Relaxed structures from a DFT study of Ir(acac)3 adsorbed on Ir(111) precovered with 3.7 NH per nm²

They can include metastable forms and reference structures, such as a clean host or a free molecule. Learned potentials proposed many of the starting structures, and made any amorphous part.

A slab (C15H27Ir151N6O6), relaxed in rev-vdW-DF2 with the first 100 atoms held:
205
Lattice="13.643 0 0 -6.8215 11.8152 0 0 0 35" pbc="T T F"
Ir 1.364 0.788 6
Ir 4.093 0.788 6
Ir 6.821 0.788 6
Ir 9.55 0.788 6
Ir 12.279 0.788 6
Ir 0 3.151 6
Ir 2.729 3.151 6
Ir 5.457 3.151 6
Ir 8.186 3.151 6
Ir 10.914 3.151 6
Ir -1.364 5.514 6
Ir 1.364 5.514 6
Ir 4.093 5.514 6
Ir 6.822 5.514 6
Ir 9.55 5.514 6
Ir -2.729 7.877 6
Ir 0 7.877 6
Ir 2.729 7.877 6
Ir 5.457 7.877 6
Ir 8.186 7.877 6
Ir -4.093 10.24 6
Ir -1.364 10.24 6
Ir 1.364 10.24 6
Ir 4.093 10.24 6
Ir 6.822 10.24 6
Ir 0 0 8.228
Ir 2.729 0 8.228
Ir 5.457 0 8.228
Ir 8.186 0 8.228
Ir 10.914 0 8.228
Ir -1.364 2.363 8.228
Ir 1.364 2.363 8.228
Ir 4.093 2.363 8.228
Ir 6.822 2.363 8.228
Ir 9.55 2.363 8.228
Ir -2.729 4.726 8.228
Ir 0 4.726 8.228
Ir 2.729 4.726 8.228
Ir 5.457 4.726 8.228
Ir 8.186 4.726 8.228
Ir -4.093 7.089 8.228
Ir -1.364 7.089 8.228
Ir 1.364 7.089 8.228
Ir 4.093 7.089 8.228
Ir 6.821 7.089 8.228
Ir -5.457 9.452 8.228
Ir -2.729 9.452 8.228
Ir 0 9.452 8.228
Ir 2.729 9.452 8.228
Ir 5.457 9.452 8.228
Ir 0 1.575 10.456
Ir 2.729 1.575 10.456
Ir 5.457 1.575 10.456
Ir 8.186 1.575 10.456
Ir 10.914 1.575 10.456
Ir -1.364 3.938 10.456
Ir 1.364 3.938 10.456
Ir 4.093 3.938 10.456
Ir 6.822 3.938 10.456
Ir 9.55 3.938 10.456
Ir -2.729 6.301 10.456
Ir 0 6.301 10.456
Ir 2.729 6.301 10.456
Ir 5.457 6.301 10.456
Ir 8.186 6.301 10.456
Ir -4.093 8.665 10.456
Ir -1.364 8.665 10.456
Ir 1.364 8.665 10.456
Ir 4.093 8.665 10.456
Ir 6.821 8.665 10.456
Ir -5.457 11.027 10.456
Ir -2.729 11.027 10.456
Ir 0 11.027 10.456
Ir 2.729 11.027 10.456
Ir 5.457 11.027 10.456
Ir 1.364 0.788 12.684
Ir 4.093 0.788 12.684
Ir 6.821 0.788 12.684
Ir 9.55 0.788 12.684
Ir 12.279 0.788 12.684
Ir 0 3.151 12.684
Ir 2.729 3.151 12.684
Ir 5.457 3.151 12.684
Ir 8.186 3.151 12.684
Ir 10.914 3.151 12.684
Ir -1.364 5.514 12.684
Ir 1.364 5.514 12.684
Ir 4.093 5.514 12.684
Ir 6.822 5.514 12.684
Ir 9.55 5.514 12.684
Ir -2.729 7.877 12.684
Ir 0 7.877 12.684
Ir 2.729 7.877 12.684
Ir 5.457 7.877 12.684
Ir 8.186 7.877 12.684
Ir -4.093 10.24 12.684
Ir -1.364 10.24 12.684
Ir 1.364 10.24 12.684
Ir 4.093 10.24 12.684
Ir 6.822 10.24 12.684
Ir 2.732 0 14.903
Ir 5.457 0.001 14.862
Ir 8.186 0.002 14.911
Ir 10.911 0.003 14.871
Ir 13.638 0.001 14.901
Ir 12.283 2.349 14.919
Ir 1.366 2.362 14.882
Ir 4.095 2.356 14.918
Ir 6.811 2.362 14.911
Ir 9.558 2.366 14.908
Ir 0.002 4.733 14.905
Ir 2.737 4.729 14.912
Ir 5.46 4.729 14.859
Ir 8.184 4.728 14.907
Ir 10.911 4.726 14.89
Ir -1.365 7.08 14.9
Ir 1.363 7.089 14.868
Ir 4.094 7.082 14.908
Ir 6.827 7.079 14.913
Ir 9.548 7.088 14.894
Ir -5.459 9.455 14.895
Ir -2.722 9.459 14.897
Ir 0 9.453 14.911
Ir 2.729 9.452 14.907
Ir 5.454 9.456 14.896
Ir 5.443 1.565 17.119
Ir 8.191 1.628 17.063
Ir 10.925 1.633 17.148
Ir -1.322 3.912 17.083
Ir 4.046 3.915 17.141
Ir 1.363 3.956 17.069
Ir 2.731 6.304 17.142
Ir -1.411 8.633 17.058
Ir 4.133 8.647 17.066
Ir -4.097 8.726 17.073
Ir 6.825 8.673 17.071
Ir -0.009 1.603 17.189
Ir 2.726 1.607 17.16
Ir 6.825 3.907 17.162
Ir 9.544 3.918 17.168
Ir -2.692 6.322 17.18
Ir -0.06 6.277 17.158
Ir 5.459 6.349 17.16
Ir 8.19 6.349 17.165
Ir 1.36 8.722 17.174
Ir -5.465 11.009 17.159
Ir -2.73 10.992 17.164
Ir 0.045 11.003 17.191
Ir 2.676 11.002 17.177
Ir 5.468 10.991 17.164
N 10.901 0.014 18.357
N 1.375 0.786 18.411
N 5.438 4.726 18.366
N 9.558 5.526 18.397
N 1.337 7.097 18.364
N -1.361 11.813 18.382
H 10.914 0.022 19.382
H 5.437 0.097 19.415
H 1.464 0.731 19.434
H 5.426 4.702 19.391
H 9.56 5.518 19.421
H 1.331 7.104 19.389
H 1.373 3.841 19.496
H 7.68 1.781 19.552
H -4.025 9.178 19.647
H 2.547 4.868 20.326
H -5.508 9.853 20.326
H 7.884 0.244 20.41
C 1.668 4.23 20.498
C 7.806 1.331 20.561
C -4.56 9.371 20.601
H 0.828 4.821 20.885
H 8.741 1.721 20.982
O 3.158 2.533 21.143
H -4.757 8.404 21.081
O 5.551 0.986 21.154
O -3.811 11.528 21.183
C 6.622 1.662 21.418
C 2.022 3.086 21.398
C -3.73 10.27 21.466
Ir 3.914 1.098 22.341
C 1.114 2.698 22.4
C 6.74 2.661 22.396
H 0.175 3.25 22.427
H 7.707 3.162 22.443
H -2.949 8.609 22.521
C -2.926 9.697 22.467
C 5.789 3.072 23.344
C 1.281 1.713 23.383
C -2.114 10.341 23.41
O 4.624 2.56 23.523
O 2.332 0.994 23.568
O -1.988 11.612 23.565
H 5.424 5.043 24.094
H -0.164 0.391 24.245
H -0.681 2.103 24.223
H 7.141 4.553 24.174
H -0.226 9.729 24.21
C 6.109 4.203 24.285
H -1.477 8.453 24.272
C 0.173 1.432 24.363
C -1.295 9.528 24.378
H 5.941 3.879 25.322
H 0.554 1.533 25.39
H -1.524 9.839 25.407

A slab (C15H27Ir151N6O6), relaxed in rev-vdW-DF2 with the first 100 atoms held:
205
Lattice="13.643 0 0 -6.8215 11.8152 0 0 0 35" pbc="T T F"
Ir 1.364 0.788 6
Ir 4.093 0.788 6
Ir 6.821 0.788 6
Ir 9.55 0.788 6
Ir 12.279 0.788 6
Ir 0 3.151 6
Ir 2.729 3.151 6
Ir 5.457 3.151 6
Ir 8.186 3.151 6
Ir 10.914 3.151 6
Ir -1.364 5.514 6
Ir 1.364 5.514 6
Ir 4.093 5.514 6
Ir 6.822 5.514 6
Ir 9.55 5.514 6
Ir -2.729 7.877 6
Ir 0 7.877 6
Ir 2.729 7.877 6
Ir 5.457 7.877 6
Ir 8.186 7.877 6
Ir -4.093 10.24 6
Ir -1.364 10.24 6
Ir 1.364 10.24 6
Ir 4.093 10.24 6
Ir 6.822 10.24 6
Ir 0 0 8.228
Ir 2.729 0 8.228
Ir 5.457 0 8.228
Ir 8.186 0 8.228
Ir 10.914 0 8.228
Ir -1.364 2.363 8.228
Ir 1.364 2.363 8.228
Ir 4.093 2.363 8.228
Ir 6.822 2.363 8.228
Ir 9.55 2.363 8.228
Ir -2.729 4.726 8.228
Ir 0 4.726 8.228
Ir 2.729 4.726 8.228
Ir 5.457 4.726 8.228
Ir 8.186 4.726 8.228
Ir -4.093 7.089 8.228
Ir -1.364 7.089 8.228
Ir 1.364 7.089 8.228
Ir 4.093 7.089 8.228
Ir 6.821 7.089 8.228
Ir -5.457 9.452 8.228
Ir -2.729 9.452 8.228
Ir 0 9.452 8.228
Ir 2.729 9.452 8.228
Ir 5.457 9.452 8.228
Ir 0 1.575 10.456
Ir 2.729 1.575 10.456
Ir 5.457 1.575 10.456
Ir 8.186 1.575 10.456
Ir 10.914 1.575 10.456
Ir -1.364 3.938 10.456
Ir 1.364 3.938 10.456
Ir 4.093 3.938 10.456
Ir 6.822 3.938 10.456
Ir 9.55 3.938 10.456
Ir -2.729 6.301 10.456
Ir 0 6.301 10.456
Ir 2.729 6.301 10.456
Ir 5.457 6.301 10.456
Ir 8.186 6.301 10.456
Ir -4.093 8.665 10.456
Ir -1.364 8.665 10.456
Ir 1.364 8.665 10.456
Ir 4.093 8.665 10.456
Ir 6.821 8.665 10.456
Ir -5.457 11.027 10.456
Ir -2.729 11.027 10.456
Ir 0 11.027 10.456
Ir 2.729 11.027 10.456
Ir 5.457 11.027 10.456
Ir 1.364 0.788 12.684
Ir 4.093 0.788 12.684
Ir 6.821 0.788 12.684
Ir 9.55 0.788 12.684
Ir 12.279 0.788 12.684
Ir 0 3.151 12.684
Ir 2.729 3.151 12.684
Ir 5.457 3.151 12.684
Ir 8.186 3.151 12.684
Ir 10.914 3.151 12.684
Ir -1.364 5.514 12.684
Ir 1.364 5.514 12.684
Ir 4.093 5.514 12.684
Ir 6.822 5.514 12.684
Ir 9.55 5.514 12.684
Ir -2.729 7.877 12.684
Ir 0 7.877 12.684
Ir 2.729 7.877 12.684
Ir 5.457 7.877 12.684
Ir 8.186 7.877 12.684
Ir -4.093 10.24 12.684
Ir -1.364 10.24 12.684
Ir 1.364 10.24 12.684
Ir 4.093 10.24 12.684
Ir 6.822 10.24 12.684
Ir -0.002 0.006 14.886
Ir 2.723 0 14.919
Ir -1.359 2.363 14.914
Ir 1.371 2.373 14.902
Ir 4.088 2.367 14.908
Ir 6.823 2.377 14.907
Ir 9.558 2.362 14.894
Ir -2.728 4.724 14.859
Ir -0.009 4.725 14.904
Ir 2.74 4.721 14.898
Ir 5.452 4.74 14.913
Ir 8.174 4.719 14.926
Ir -1.366 7.079 14.912
Ir 1.362 7.094 14.892
Ir 4.091 7.087 14.931
Ir 6.805 7.094 14.928
Ir 9.548 7.081 14.909
Ir 0.001 9.447 14.901
Ir 5.449 9.445 14.901
Ir -5.461 9.466 14.914
Ir -2.726 9.451 14.889
Ir 2.727 9.453 14.858
Ir -1.366 11.813 14.887
Ir 1.362 11.801 14.909
Ir 4.093 11.8 14.905
Ir 10.942 1.537 17.055
Ir 2.769 1.598 17.127
Ir 5.455 1.592 17.052
Ir 8.197 1.557 17.072
Ir 6.866 3.914 17.137
Ir 9.52 3.919 17.138
Ir 1.372 3.958 17.148
Ir -2.723 6.333 17.141
Ir 2.719 6.282 17.105
Ir 8.162 6.319 17.074
Ir -4.092 8.632 17.066
Ir 1.366 8.686 17.138
Ir 4.084 8.653 17.139
Ir -0.014 1.642 17.166
Ir -1.357 3.894 17.162
Ir 4.18 3.922 17.177
Ir -0.007 6.356 17.161
Ir 5.447 6.35 17.186
Ir -1.354 8.628 17.166
Ir 6.827 8.646 17.156
Ir -2.723 11.027 17.155
Ir 5.437 11.046 17.16
Ir -0.002 11.073 17.16
Ir 2.724 11.078 17.151
Ir -5.385 11.01 17.28
N 1.387 0.895 18.415
N 10.897 4.723 18.364
N 1.349 5.533 18.409
N 2.727 9.479 18.393
N -1.354 10.231 18.408
N 6.769 10.208 18.418
C 4.914 4.285 19.15
O 6.292 3.815 19.167
H 3.892 6.198 19.207
C 4.928 5.79 19.255
H 1.398 0.917 19.44
H 10.815 4.682 19.387
H 1.336 5.528 19.433
H 2.7 9.493 19.418
H -1.349 10.229 19.431
H 6.747 10.209 19.443
H 11.016 1.794 19.692
H -3.27 7.707 19.674
H 8.743 8.37 19.747
H 4.798 8.342 19.924
H 4.098 2.488 20.047
H 2.985 3.87 19.992
C 4.03 3.578 20.171
O 8.382 5.853 20.167
H 10.463 0.22 20.329
O 9.011 3.132 20.45
C -4.11 7.912 20.364
C 10.475 1.301 20.518
C 5.466 6.372 20.471
C 9.091 1.862 20.652
C 5.143 7.799 20.816
H 5.004 0.346 20.872
Ir 7.389 4.225 20.883
C 8.022 1.03 21.013
C 9.037 6.631 20.966
H 1.397 11.773 21.008
H -3.774 8.62 21.134
H 4.308 3.838 21.204
H 6.035 8.287 21.236
C 6.748 1.438 21.426
O 6.078 5.713 21.373
H 11.031 1.498 21.451
O 6.345 2.649 21.587
H 4.362 7.82 21.595
C 5.697 0.402 21.731
H -0.686 11.224 21.896
C 9.333 6.386 22.318
H 5.111 0.702 22.61
O 8.17 4.343 22.731
H -3.703 7.143 22.813
C 8.939 5.299 23.106
C 9.404 5.186 24.533
H 9.995 4.267 24.654
H 10.012 6.046 24.836
H 8.533 5.101 25.198

A slab (C15H27Ir151N6O6), relaxed in rev-vdW-DF2 with the first 100 atoms held:
205
Lattice="13.643 0 0 -6.8215 11.8152 0 0 0 35" pbc="T T F"
Ir 1.364 0.788 6
Ir 4.093 0.788 6
Ir 6.821 0.788 6
Ir 9.55 0.788 6
Ir 12.279 0.788 6
Ir 0 3.151 6
Ir 2.729 3.151 6
Ir 5.457 3.151 6
Ir 8.186 3.151 6
Ir 10.914 3.151 6
Ir -1.364 5.514 6
Ir 1.364 5.514 6
Ir 4.093 5.514 6
Ir 6.822 5.514 6
Ir 9.55 5.514 6
Ir -2.729 7.877 6
Ir 0 7.877 6
Ir 2.729 7.877 6
Ir 5.457 7.877 6
Ir 8.186 7.877 6
Ir -4.093 10.24 6
Ir -1.364 10.24 6
Ir 1.364 10.24 6
Ir 4.093 10.24 6
Ir 6.822 10.24 6
Ir 0 0 8.228
Ir 2.729 0 8.228
Ir 5.457 0 8.228
Ir 8.186 0 8.228
Ir 10.914 0 8.228
Ir -1.364 2.363 8.228
Ir 1.364 2.363 8.228
Ir 4.093 2.363 8.228
Ir 6.822 2.363 8.228
Ir 9.55 2.363 8.228
Ir -2.729 4.726 8.228
Ir 0 4.726 8.228
Ir 2.729 4.726 8.228
Ir 5.457 4.726 8.228
Ir 8.186 4.726 8.228
Ir -4.093 7.089 8.228
Ir -1.364 7.089 8.228
Ir 1.364 7.089 8.228
Ir 4.093 7.089 8.228
Ir 6.821 7.089 8.228
Ir -5.457 9.452 8.228
Ir -2.729 9.452 8.228
Ir 0 9.452 8.228
Ir 2.729 9.452 8.228
Ir 5.457 9.452 8.228
Ir 0 1.575 10.456
Ir 2.729 1.575 10.456
Ir 5.457 1.575 10.456
Ir 8.186 1.575 10.456
Ir 10.914 1.575 10.456
Ir -1.364 3.938 10.456
Ir 1.364 3.938 10.456
Ir 4.093 3.938 10.456
Ir 6.822 3.938 10.456
Ir 9.55 3.938 10.456
Ir -2.729 6.301 10.456
Ir 0 6.301 10.456
Ir 2.729 6.301 10.456
Ir 5.457 6.301 10.456
Ir 8.186 6.301 10.456
Ir -4.093 8.665 10.456
Ir -1.364 8.665 10.456
Ir 1.364 8.665 10.456
Ir 4.093 8.665 10.456
Ir 6.821 8.665 10.456
Ir -5.457 11.027 10.456
Ir -2.729 11.027 10.456
Ir 0 11.027 10.456
Ir 2.729 11.027 10.456
Ir 5.457 11.027 10.456
Ir 1.364 0.788 12.684
Ir 4.093 0.788 12.684
Ir 6.821 0.788 12.684
Ir 9.55 0.788 12.684
Ir 12.279 0.788 12.684
Ir 0 3.151 12.684
Ir 2.729 3.151 12.684
Ir 5.457 3.151 12.684
Ir 8.186 3.151 12.684
Ir 10.914 3.151 12.684
Ir -1.364 5.514 12.684
Ir 1.364 5.514 12.684
Ir 4.093 5.514 12.684
Ir 6.822 5.514 12.684
Ir 9.55 5.514 12.684
Ir -2.729 7.877 12.684
Ir 0 7.877 12.684
Ir 2.729 7.877 12.684
Ir 5.457 7.877 12.684
Ir 8.186 7.877 12.684
Ir -4.093 10.24 12.684
Ir -1.364 10.24 12.684
Ir 1.364 10.24 12.684
Ir 4.093 10.24 12.684
Ir 6.822 10.24 12.684
Ir 2.732 0 14.902
Ir 5.457 0.001 14.862
Ir 8.185 0.002 14.912
Ir 10.911 0.003 14.871
Ir 13.637 0.001 14.9
Ir 12.283 2.348 14.919
Ir 1.366 2.362 14.882
Ir 4.095 2.356 14.919
Ir 6.81 2.361 14.912
Ir 9.557 2.366 14.908
Ir 0.002 4.733 14.906
Ir 2.737 4.729 14.912
Ir 5.46 4.728 14.859
Ir 8.183 4.727 14.907
Ir 10.911 4.726 14.891
Ir -1.366 7.08 14.9
Ir 1.363 7.089 14.868
Ir 4.093 7.082 14.908
Ir 6.827 7.079 14.913
Ir 9.548 7.087 14.893
Ir -5.46 9.454 14.894
Ir -2.722 9.459 14.897
Ir 0 9.453 14.911
Ir 2.729 9.452 14.907
Ir 5.453 9.456 14.896
Ir 5.442 1.564 17.121
Ir 8.191 1.628 17.064
Ir 10.924 1.633 17.148
Ir -1.322 3.911 17.083
Ir 4.045 3.915 17.142
Ir 1.363 3.956 17.07
Ir 2.73 6.304 17.143
Ir -1.412 8.632 17.058
Ir 4.132 8.646 17.066
Ir -4.098 8.725 17.072
Ir 6.823 8.672 17.069
Ir -0.01 1.602 17.189
Ir 2.725 1.607 17.16
Ir 6.824 3.906 17.163
Ir 9.543 3.917 17.169
Ir -2.693 6.322 17.18
Ir -0.061 6.277 17.159
Ir 5.458 6.349 17.159
Ir 8.189 6.349 17.165
Ir 1.359 8.721 17.174
Ir -5.466 11.009 17.155
Ir -2.733 10.991 17.162
Ir 0.043 11.002 17.192
Ir 2.674 11.002 17.177
Ir 5.467 10.991 17.164
N 10.9 0.014 18.357
N 1.374 0.784 18.41
N 5.437 4.726 18.365
N 9.557 5.526 18.397
N 1.336 7.096 18.365
N -1.367 11.809 18.382
H 10.912 0.022 19.382
H 5.416 0.084 19.416
H 1.466 0.72 19.434
H 5.425 4.707 19.391
H 9.56 5.518 19.421
H 1.33 7.102 19.39
H 1.342 3.809 19.494
H 7.583 1.758 19.614
H -4.178 9.101 19.623
H -5.653 9.843 20.248
H 7.795 0.199 20.428
H 2.498 4.816 20.373
C 1.612 4.179 20.51
C 7.708 1.281 20.609
C -4.734 9.327 20.558
H 0.764 4.767 20.884
H 8.638 1.663 21.047
H 8.659 8.374 21.041
O 5.452 0.906 21.184
O 3.076 2.463 21.161
O -3.931 11.461 21.155
C 1.937 3.018 21.398
C -3.894 10.2 21.438
C 6.519 1.579 21.473
Ir 3.796 1.002 22.349
C 1.004 2.616 22.371
H 0.066 3.171 22.385
C 6.63 2.547 22.483
H -3.185 8.515 22.503
C -3.126 9.601 22.452
H 7.597 3.044 22.554
C 1.144 1.615 23.342
C 5.669 2.936 23.43
C -2.308 10.218 23.409
O 2.188 0.889 23.541
O 4.497 2.431 23.574
O -2.147 11.484 23.569
H 13.313 0.285 24.141
H -0.835 2.001 24.144
H -0.452 9.544 24.232
C 0.012 1.321 24.29
H 7.013 4.396 24.31
H 5.29 4.87 24.263
H -1.744 8.309 24.272
C 5.985 4.031 24.414
C -1.529 9.377 24.385
H 0.369 1.398 25.327
H 5.829 3.662 25.438
H -1.762 9.692 25.412

A slab (C15H27Ir151N6O6), relaxed in rev-vdW-DF2 with the first 100 atoms held:
205
Lattice="13.643 0 0 -6.8215 11.8152 0 0 0 35" pbc="T T F"
Ir 1.364 0.788 6
Ir 4.093 0.788 6
Ir 6.821 0.788 6
Ir 9.55 0.788 6
Ir 12.279 0.788 6
Ir 0 3.151 6
Ir 2.729 3.151 6
Ir 5.457 3.151 6
Ir 8.186 3.151 6
Ir 10.914 3.151 6
Ir -1.364 5.514 6
Ir 1.364 5.514 6
Ir 4.093 5.514 6
Ir 6.822 5.514 6
Ir 9.55 5.514 6
Ir -2.729 7.877 6
Ir 0 7.877 6
Ir 2.729 7.877 6
Ir 5.457 7.877 6
Ir 8.186 7.877 6
Ir -4.093 10.24 6
Ir -1.364 10.24 6
Ir 1.364 10.24 6
Ir 4.093 10.24 6
Ir 6.822 10.24 6
Ir 0 0 8.228
Ir 2.729 0 8.228
Ir 5.457 0 8.228
Ir 8.186 0 8.228
Ir 10.914 0 8.228
Ir -1.364 2.363 8.228
Ir 1.364 2.363 8.228
Ir 4.093 2.363 8.228
Ir 6.822 2.363 8.228
Ir 9.55 2.363 8.228
Ir -2.729 4.726 8.228
Ir 0 4.726 8.228
Ir 2.729 4.726 8.228
Ir 5.457 4.726 8.228
Ir 8.186 4.726 8.228
Ir -4.093 7.089 8.228
Ir -1.364 7.089 8.228
Ir 1.364 7.089 8.228
Ir 4.093 7.089 8.228
Ir 6.821 7.089 8.228
Ir -5.457 9.452 8.228
Ir -2.729 9.452 8.228
Ir 0 9.452 8.228
Ir 2.729 9.452 8.228
Ir 5.457 9.452 8.228
Ir 0 1.575 10.456
Ir 2.729 1.575 10.456
Ir 5.457 1.575 10.456
Ir 8.186 1.575 10.456
Ir 10.914 1.575 10.456
Ir -1.364 3.938 10.456
Ir 1.364 3.938 10.456
Ir 4.093 3.938 10.456
Ir 6.822 3.938 10.456
Ir 9.55 3.938 10.456
Ir -2.729 6.301 10.456
Ir 0 6.301 10.456
Ir 2.729 6.301 10.456
Ir 5.457 6.301 10.456
Ir 8.186 6.301 10.456
Ir -4.093 8.665 10.456
Ir -1.364 8.665 10.456
Ir 1.364 8.665 10.456
Ir 4.093 8.665 10.456
Ir 6.821 8.665 10.456
Ir -5.457 11.027 10.456
Ir -2.729 11.027 10.456
Ir 0 11.027 10.456
Ir 2.729 11.027 10.456
Ir 5.457 11.027 10.456
Ir 1.364 0.788 12.684
Ir 4.093 0.788 12.684
Ir 6.821 0.788 12.684
Ir 9.55 0.788 12.684
Ir 12.279 0.788 12.684
Ir 0 3.151 12.684
Ir 2.729 3.151 12.684
Ir 5.457 3.151 12.684
Ir 8.186 3.151 12.684
Ir 10.914 3.151 12.684
Ir -1.364 5.514 12.684
Ir 1.364 5.514 12.684
Ir 4.093 5.514 12.684
Ir 6.822 5.514 12.684
Ir 9.55 5.514 12.684
Ir -2.729 7.877 12.684
Ir 0 7.877 12.684
Ir 2.729 7.877 12.684
Ir 5.457 7.877 12.684
Ir 8.186 7.877 12.684
Ir -4.093 10.24 12.684
Ir -1.364 10.24 12.684
Ir 1.364 10.24 12.684
Ir 4.093 10.24 12.684
Ir 6.822 10.24 12.684
Ir -0.001 0.001 14.858
Ir -1.356 2.384 14.937
Ir 1.362 2.364 14.913
Ir 4.09 2.37 14.886
Ir 6.823 2.375 14.905
Ir 9.556 2.366 14.883
Ir -2.728 4.728 14.864
Ir -0.003 4.729 14.871
Ir 2.733 4.722 14.901
Ir 5.45 4.739 14.909
Ir 8.168 4.716 14.923
Ir -1.366 7.076 14.923
Ir 1.364 7.087 14.903
Ir 4.098 7.096 14.909
Ir 6.806 7.089 14.919
Ir 9.543 7.085 14.91
Ir -2.734 9.448 14.902
Ir 0.004 9.446 14.9
Ir 2.724 9.452 14.86
Ir 5.465 9.459 14.923
Ir 8.179 9.457 14.867
Ir -4.108 11.795 14.943
Ir -1.371 11.81 14.882
Ir 1.355 11.797 14.904
Ir 4.088 11.805 14.91
Ir 2.728 6.291 17.035
Ir 0.01 1.576 17.116
Ir 2.775 1.593 17.071
Ir 5.462 1.596 17.055
Ir 8.184 1.552 17.065
Ir 10.873 1.57 17.058
Ir 1.421 3.915 17.146
Ir 6.84 3.914 17.139
Ir 9.518 3.913 17.126
Ir 8.156 6.28 17.059
Ir -2.757 6.353 17.143
Ir -4.096 8.642 17.122
Ir 5.434 11.048 17.142
Ir 2.709 11.072 17.145
Ir 4.142 3.934 17.161
Ir 5.448 6.339 17.203
Ir 0.017 6.369 17.16
Ir -1.358 8.643 17.161
Ir 1.362 8.633 17.169
Ir 6.781 8.635 17.165
Ir 4.125 8.667 17.151
Ir -2.72 11.076 17.168
Ir 0.002 11.068 17.162
Ir -1.361 3.882 17.278
Ir -5.392 11.072 17.292
N 13.573 0.058 18.425
N 0.105 4.779 18.388
N 10.815 4.767 18.384
N 8.186 9.358 18.399
N 2.734 9.467 18.377
N -1.36 10.247 18.407
C 4.847 4.277 19.137
O 6.227 3.813 19.168
C 4.847 5.783 19.241
H 3.796 6.165 19.192
H 13.553 0.085 19.45
H 10.715 4.735 19.406
H 0.124 4.799 19.413
H 8.187 9.323 19.424
H 2.724 9.476 19.402
H -1.343 10.239 19.43
H -3.674 7.528 19.563
H 10.809 1.6 19.71
H 2.901 3.926 19.941
H 5.121 8.414 19.945
H 3.95 2.496 20.005
C 3.929 3.586 20.138
O 8.431 5.713 20.346
H 10.233 0.041 20.368
C 10.272 1.123 20.549
O 8.869 2.998 20.535
C 5.379 6.354 20.473
C 8.901 1.719 20.688
C -3.707 7.52 20.661
H 4.771 0.315 20.764
C 5.026 7.769 20.834
Ir 7.277 4.139 20.936
C 7.799 0.914 21.001
H -4.239 8.425 21.008
H 1.137 11.652 20.977
H -2.682 7.58 21.054
H 4.198 3.826 21.178
C 9.224 6.301 21.18
H 3.975 7.81 21.169
C 6.525 1.357 21.382
O 6.01 5.692 21.357
H 10.841 1.318 21.474
O 6.151 2.578 21.542
C 5.436 0.35 21.645
H 5.667 8.126 21.65
H -0.98 11.161 21.827
H 4.827 0.665 22.504
C 9.472 5.944 22.516
O 7.952 4.136 22.829
H -3.435 6.555 23.038
C 8.86 4.934 23.263
C 9.231 4.716 24.705
H 9.579 3.683 24.845
H 10.011 5.41 25.037
H 8.339 4.845 25.337
